Relaxed structures from a DFT study of these cases:
- an O vacancy with added Cl near the interface of amorphous SiO2 on amorphous InGaZnO4 (model 2)
- an O vacancy near the interface of amorphous SiO2 on amorphous InGaZnO4 (model 2)

They can include metastable forms and reference structures, such as a clean host or a free molecule. Learned potentials proposed many of the starting structures, and made any amorphous part.

A periodic cell (ClGa20In20O149Si35Zn20, charge +1), relaxed in HSE06:
245
Lattice="11 0 0 0 11 0 0 0 26.7144" pbc="T T T"
In 0.018 9.084 0.044
O 3.327 9.169 0.046
Zn 9.077 1.281 0.191
In 8.705 6.324 0.393
Zn 10.686 3.685 0.73
O 7.008 7.563 0.829
O 9.764 10.617 0.933
Cl 6.746 4.681 0.97
O 6.706 10.055 1.038
Ga 2.549 10.619 1.092
Zn 2.697 7.63 1.205
Zn 6.053 0.908 1.3
O 9.784 7.918 1.34
O 4.269 0.193 1.738
Zn 2.395 2.658 1.712
O 4.097 6.422 1.692
O 9.468 2.51 1.796
O 1.444 9.25 1.809
O 1.654 0.951 2.119
O 1.06 4.135 2.062
O 9.272 5.467 2.253
In 8.419 9.387 2.255
Zn 10.588 0.834 2.412
Zn 10.813 6.711 2.545
In 5.89 6.717 2.562
O 3.692 3.473 2.805
In 8.002 3.517 2.839
O 1.626 6.932 2.957
O 6.593 1.951 3.169
In 2.999 5.361 3.183
Ga 4.606 10.381 3.386
O 7.564 7.742 3.496
O 8.956 10.918 3.524
Ga 1.72 8.701 3.649
O 3.594 8.887 3.716
O 6.902 5.186 3.822
O 6.375 10.243 3.837
In 0.199 3.71 3.894
Zn 4.804 2.479 4.007
Ga 8.586 6.117 3.97
O 0.2 1.718 4.199
Zn 1.949 0.888 4.28
O 4.544 6.378 4.4
O 3.906 0.715 4.48
Ga 7.361 0.716 4.456
O 9.275 4.149 4.489
O 10.157 6.87 4.532
O 0.967 10.098 4.62
Zn 10.114 0.216 5.138
O 1.653 4.745 5.079
Zn 6.911 8.755 5.178
Ga 5.771 5.263 5.407
O 4.598 3.758 5.525
Ga 3.777 7.8 5.459
O 8.635 1.477 5.602
O 1.859 7.88 5.559
O 5.061 9.078 6.031
O 8.345 9.671 6.141
O 6.205 1.056 6.211
O 2.381 1.907 6.25
Ga 2.833 3.711 6.157
In 0.317 6.449 6.207
O 6.702 6.821 6.189
In 4.357 0.125 6.508
In 9.073 3.331 6.482
O 7.069 4.298 6.475
Ga 1.131 9.577 6.472
O 0.023 0.073 6.9
O 4.023 6.7 7.007
O 9.589 5.389 7.143
Zn 7.918 0.449 7.288
Zn 6.224 2.739 7.325
O 2.721 10 7.279
Ga 0.938 1.57 7.412
O 10.936 3.104 7.42
Ga 7.781 5.869 7.379
Zn 5.575 7.799 7.548
O 10.918 8.408 7.459
Ga 9.087 8.909 7.612
O 2.887 4.187 7.909
O 8.1 2.309 8.156
O 1.107 6.147 8.198
Ga 3.016 6.033 8.374
O 8.252 7.473 8.391
O 4.479 0.672 8.588
Zn 0.025 4.566 8.717
O 8.403 10.184 8.813
Zn 3.382 2.567 8.888
O 5.455 3.115 9.042
O 1.702 1.51 9.081
O 7.216 5.329 9.107
O 5.438 8.788 9.111
In 3.571 9.781 9.185
Ga 0.691 7.891 9.259
O 2.602 7.805 9.525
O 4.216 5.835 9.809
Ga 8.628 2.728 9.856
Ga 5.682 4.707 9.943
Ga 8.739 6.241 9.861
O 0.529 9.639 10.052
Zn 9.844 10.614 10.077
O 9.995 1.549 10.188
O 9.502 4.426 10.163
O 10.352 7.133 10.248
In 7.065 9.009 10.327
In 5.306 1.38 10.441
Ga 0.728 2.014 10.531
O 3.728 2.678 10.86
O 1.055 3.832 10.851
O 7.375 2.175 11.129
O 3.5 10.615 11.077
Ga 3.727 7.113 11.151
O 7.888 7.177 11.219
O 6.11 10.671 11.336
O 8.731 9.777 11.558
Ga 2.747 3.926 11.676
O 5.921 4.787 11.771
In 1.582 10.136 11.768
Zn 10.571 4.671 11.944
O 5.303 7.891 11.93
O 0.943 1.128 12.113
O 3.018 5.691 12.234
In 9.65 7.98 12.298
O 2.702 8.285 12.259
In 7.634 0.428 12.486
Zn 6.888 3.404 12.692
O 10.762 6.322 12.831
In 6.689 6.445 12.808
In 4.4 9.672 12.767
Zn 1.474 7.021 13.114
O 0.287 9.088 13.291
O 2.599 3.426 13.441
O 6.19 1.838 13.526
O 8.064 4.724 13.548
O 10.32 3.442 13.612
O 2.419 10.483 13.821
O 8.974 0.713 13.911
In 0.956 2.117 13.902
O 8.152 7.6 13.876
O 5.578 10.487 14.224
In 3.497 5.057 14.269
O 5.289 6.191 14.464
Si 1.113 9.844 14.498
Si 9.15 4.071 14.577
Si 5.61 0.997 14.797
O 2.16 6.472 14.974
O 0.149 0.041 15.054
Si 9.51 10.985 15.213
O 4.159 1.554 15.265
Si 8.149 8.11 15.411
O 8.923 9.509 15.409
O 8.289 3.021 15.467
O 1.633 2.451 15.744
O 9.826 5.007 15.725
O 3.999 8.175 15.682
O 1.417 8.863 15.737
Si 5.287 7.197 15.77
O 6.587 8.11 15.865
Si 2.474 7.687 16.001
O 6.589 1.159 16.095
Si 3.147 2.398 16.175
O 3.839 3.977 16.211
O 8.888 7.236 16.532
O 9.175 0.803 16.559
Si 7.97 1.873 16.55
O 5.081 6.185 17.017
Si 9.364 5.798 17.052
Si 4.611 4.72 17.485
O 2.397 7.252 17.538
O 3.14 1.907 17.702
O 5.868 3.859 17.934
O 8.163 5.085 17.87
O 7.953 2.46 18.063
O 10.554 5.999 18.118
O 0.684 0.802 18.44
Si 7.36 3.873 18.555
O 3.614 4.793 18.726
Si 2.018 1.694 18.833
Si 2.429 7.796 19.053
O 2.718 9.376 19.09
O 9.899 9.673 19.093
O 1.458 3.108 19.36
Si 10.784 10.989 19.523
Si 10.785 6.406 19.663
O 1.035 7.409 19.745
O 3.55 7.067 19.945
O 2.886 0.89 19.954
O 7.329 4.04 20.173
Si 3.721 5.491 20.187
O 9.57 7.283 20.291
Si 2.467 10.381 20.342
O 9.737 0.931 20.363
Si 9.249 8.863 20.371
O 0.044 5.044 20.51
O 7.634 9.004 20.593
O 0.888 10.462 20.6
Si 1.23 3.955 20.709
O 5.174 5.369 20.83
O 2.583 4.778 21.083
Si 6.321 4.412 21.391
O 3.191 9.794 21.636
O 9.803 9.709 21.687
Si 9.355 0.297 21.818
O 0.902 2.863 21.851
O 5.626 3.069 21.939
Si 7.245 9.552 22.085
O 7.785 0.102 22.206
O 5.673 9.541 22.368
O 4.385 0.859 22.582
O 6.999 5.236 22.621
Si 4.277 10.263 22.714
O 10.029 1.259 22.922
Si 4.952 2.236 23.132
O 7.966 8.548 23.149
Si 0.293 2.242 23.193
O 9.39 5.306 23.547
O 3.754 3.093 23.864
Si 7.841 5.29 23.983
O 1.31 1.35 24.087
O 6.091 1.914 24.239
O 10.952 3.465 24.168
O 3.78 9.872 24.195
O 0.922 5.896 24.283
Si 10.619 4.981 24.543
Si 8.554 8.213 24.596
O 3.204 7.363 24.775
O 7.848 6.676 24.93
O 7.367 4.067 24.95
O 10.088 8.21 25.032
Si 2.079 6.329 25.343
Si 3.896 8.733 25.329
Si 3.515 3.458 25.425
Si 6.451 2.823 25.525
O 5.465 8.515 25.631
Si 1.222 1.369 25.708
O 2.866 4.908 25.677
O 7.883 9.228 25.661
O 4.977 3.274 26.112
O 10.093 5.033 26.106
O 2.509 2.365 26.206
O 10.882 2.007 26.329
O 1.432 10.863 26.251
O 7.179 1.871 26.631
O 1.366 7.052 26.598
Si 6.652 8.878 26.638

A periodic cell (Ga20In20O150Si35Zn20), relaxed in r2SCAN:
245
Lattice="11 0 0 0 11 0 0 0 26.7144" pbc="T T T"
In 0.003 9.062 0.041
O 7.249 2.08 0.132
O 3.389 9.137 0.106
Zn 9.146 1.324 0.266
In 8.588 6.17 0.451
Zn 10.793 3.719 0.707
O 6.955 7.597 0.766
O 9.78 10.625 0.936
O 6.712 10.113 0.995
O 7.062 4.868 1.091
Ga 2.559 10.596 1.108
Zn 2.694 7.609 1.242
O 9.714 7.875 1.284
Zn 6.069 0.924 1.365
O 4.022 6.296 1.617
O 4.269 0.202 1.74
Zn 2.486 2.58 1.772
O 1.413 9.246 1.804
O 9.583 2.561 1.859
O 1.176 4.098 2.05
O 1.656 0.917 2.154
O 9.42 5.398 2.302
In 5.943 6.345 2.252
In 8.36 9.311 2.258
Zn 10.607 0.766 2.441
In 7.869 3.57 2.539
Zn 10.767 6.792 2.558
O 3.795 3.434 2.805
O 1.591 6.926 2.949
O 6.602 1.918 3.133
In 2.927 5.289 3.156
O 7.545 7.614 3.432
Ga 4.608 10.327 3.364
O 8.967 10.868 3.505
Ga 1.689 8.69 3.644
In 0.034 3.679 3.742
O 3.563 8.851 3.676
O 6.835 5.08 3.794
O 6.391 10.195 3.793
Zn 4.838 2.424 4.045
Ga 8.566 6.017 3.976
O 0.182 1.7 4.222
Zn 1.941 0.889 4.297
Ga 7.386 0.683 4.408
O 4.453 6.277 4.387
O 3.899 0.668 4.46
O 9.181 4.132 4.502
O 10.1 6.887 4.558
O 0.941 10.085 4.624
O 1.57 4.678 5.048
Zn 10.116 0.178 5.129
Zn 6.894 8.641 5.083
Ga 5.72 5.217 5.36
Ga 3.758 7.728 5.404
O 8.629 1.404 5.611
O 4.576 3.668 5.581
O 1.837 7.846 5.551
O 5.036 9.027 5.974
Ga 2.77 3.657 6.117
O 8.279 9.608 6.103
O 6.178 1.033 6.174
In 0.307 6.369 6.164
O 6.674 6.789 6.155
O 2.355 1.837 6.252
In 4.336 0.071 6.477
In 9.035 3.293 6.455
O 7.023 4.277 6.471
Ga 1.101 9.521 6.464
O 10.977 0.012 6.92
O 4.004 6.674 7.008
O 9.559 5.354 7.188
Zn 7.865 0.411 7.252
Zn 6.145 2.719 7.272
O 2.687 9.966 7.271
Ga 0.9 1.515 7.409
O 10.891 3.046 7.449
Ga 7.735 5.835 7.363
Zn 5.558 7.789 7.503
O 10.884 8.358 7.455
Ga 9.054 8.869 7.564
O 2.826 4.131 7.884
O 8.043 2.275 8.134
O 1.091 6.118 8.195
Ga 2.996 5.97 8.347
O 8.206 7.456 8.396
O 4.461 0.639 8.565
Zn 10.995 4.539 8.692
Zn 3.359 2.518 8.848
O 8.38 10.164 8.777
O 5.418 3.083 9.019
O 1.683 1.449 9.08
O 7.189 5.29 9.109
O 5.409 8.751 9.086
Ga 0.671 7.85 9.231
In 3.538 9.755 9.168
O 2.586 7.783 9.539
Ga 8.598 2.711 9.816
O 4.166 5.773 9.809
Ga 8.726 6.203 9.838
Ga 5.652 4.667 9.931
O 0.517 9.608 10.03
Zn 9.846 10.595 10.005
O 9.962 1.527 10.179
O 9.482 4.398 10.169
O 10.346 7.09 10.248
In 7.069 8.976 10.271
In 5.277 1.343 10.427
Ga 0.701 2.007 10.506
O 3.683 2.644 10.837
O 1.035 3.827 10.831
O 7.351 2.164 11.109
Ga 3.698 7.106 11.119
O 3.501 10.622 11.066
O 7.886 7.149 11.204
O 6.107 10.629 11.334
O 8.748 9.764 11.52
Ga 2.737 3.925 11.641
In 1.571 10.132 11.748
O 5.874 4.755 11.772
Zn 10.56 4.669 11.921
O 5.288 7.863 11.901
O 0.911 1.118 12.093
O 2.979 5.695 12.221
In 9.655 7.965 12.266
O 2.695 8.286 12.269
In 7.663 0.419 12.437
Zn 6.883 3.389 12.672
In 6.683 6.428 12.784
In 4.413 9.663 12.752
O 10.756 6.299 12.856
Zn 1.466 7.015 13.104
O 0.273 9.09 13.291
O 2.605 3.41 13.415
O 6.194 1.824 13.51
O 8.056 4.727 13.521
O 10.318 3.446 13.61
O 2.41 10.506 13.816
O 8.979 0.746 13.892
In 0.956 2.103 13.886
O 8.152 7.601 13.862
In 3.496 5.056 14.24
O 5.569 10.473 14.244
O 5.291 6.194 14.454
Si 1.107 9.852 14.49
Si 9.144 4.085 14.563
Si 5.61 0.995 14.788
O 2.152 6.465 14.986
O 0.148 0.055 15.054
Si 9.505 0.01 15.197
O 4.156 1.564 15.252
Si 8.147 8.126 15.391
O 8.908 9.535 15.392
O 8.266 3.051 15.464
O 1.628 2.481 15.736
O 9.815 5.026 15.718
O 3.994 8.188 15.658
O 1.409 8.87 15.736
Si 5.285 7.212 15.752
O 6.584 8.127 15.851
Si 2.472 7.694 15.998
O 6.581 1.174 16.097
Si 3.148 2.418 16.159
O 3.851 3.994 16.203
O 9.174 0.832 16.546
Si 7.961 1.897 16.548
O 8.887 7.263 16.527
Si 9.367 5.824 17.049
O 5.083 6.21 17.013
Si 4.616 4.741 17.482
O 2.419 7.293 17.55
O 3.144 1.935 17.691
O 8.177 5.111 17.892
O 5.875 3.888 17.95
O 7.955 2.482 18.068
O 10.568 6.037 18.109
O 0.684 0.833 18.437
Si 7.368 3.897 18.576
O 3.615 4.814 18.725
Si 2.016 1.737 18.822
Si 2.454 7.826 19.072
O 2.762 9.406 19.13
O 9.9 9.712 19.103
O 1.446 3.155 19.335
Si 10.794 0.023 19.535
Si 10.791 6.441 19.662
O 1.05 7.44 19.755
O 2.89 0.953 19.955
O 3.574 7.08 19.959
O 7.34 4.056 20.2
Si 3.732 5.497 20.196
O 9.567 7.317 20.282
O 9.764 0.967 20.396
Si 9.248 8.9 20.387
Si 2.495 10.439 20.36
O 0.04 5.075 20.512
O 7.633 9.065 20.618
O 0.91 10.489 20.6
Si 1.225 3.978 20.705
O 5.174 5.336 20.857
O 2.58 4.798 21.085
Si 6.358 4.435 21.447
O 9.831 9.73 21.699
O 3.231 9.924 21.673
O 0.922 2.862 21.832
Si 9.398 0.321 21.858
O 5.736 3.092 22.079
Si 7.251 9.607 22.123
O 7.823 0.15 22.249
O 5.682 9.616 22.427
O 7.028 5.31 22.649
O 4.462 0.945 22.758
Si 4.291 10.349 22.797
O 10.107 1.253 22.964
Si 0.363 2.259 23.212
O 7.977 8.585 23.155
Si 5.044 2.321 23.313
O 9.42 5.316 23.548
O 3.845 3.215 23.994
Si 7.879 5.375 24.015
O 1.415 1.405 24.103
O 0.013 3.496 24.158
O 3.718 9.909 24.233
O 0.94 5.945 24.273
O 6.138 2.048 24.479
Si 10.653 5.005 24.549
Si 8.62 8.286 24.599
O 3.23 7.376 24.799
O 7.928 6.758 24.939
O 10.175 8.346 24.923
O 7.393 4.228 25.067
Si 2.066 6.382 25.367
Si 3.91 8.757 25.352
O 5.507 8.612 25.534
Si 3.562 3.557 25.561
Si 1.306 1.394 25.731
Si 6.494 3.028 25.744
O 7.941 9.287 25.669
O 2.8 4.955 25.77
O 10.142 5.042 26.11
O 10.949 2.031 26.329
O 2.594 2.381 26.268
O 5.017 3.499 26.3
O 1.507 10.881 26.251
O 1.337 7.133 26.595
Si 6.666 8.931 26.597
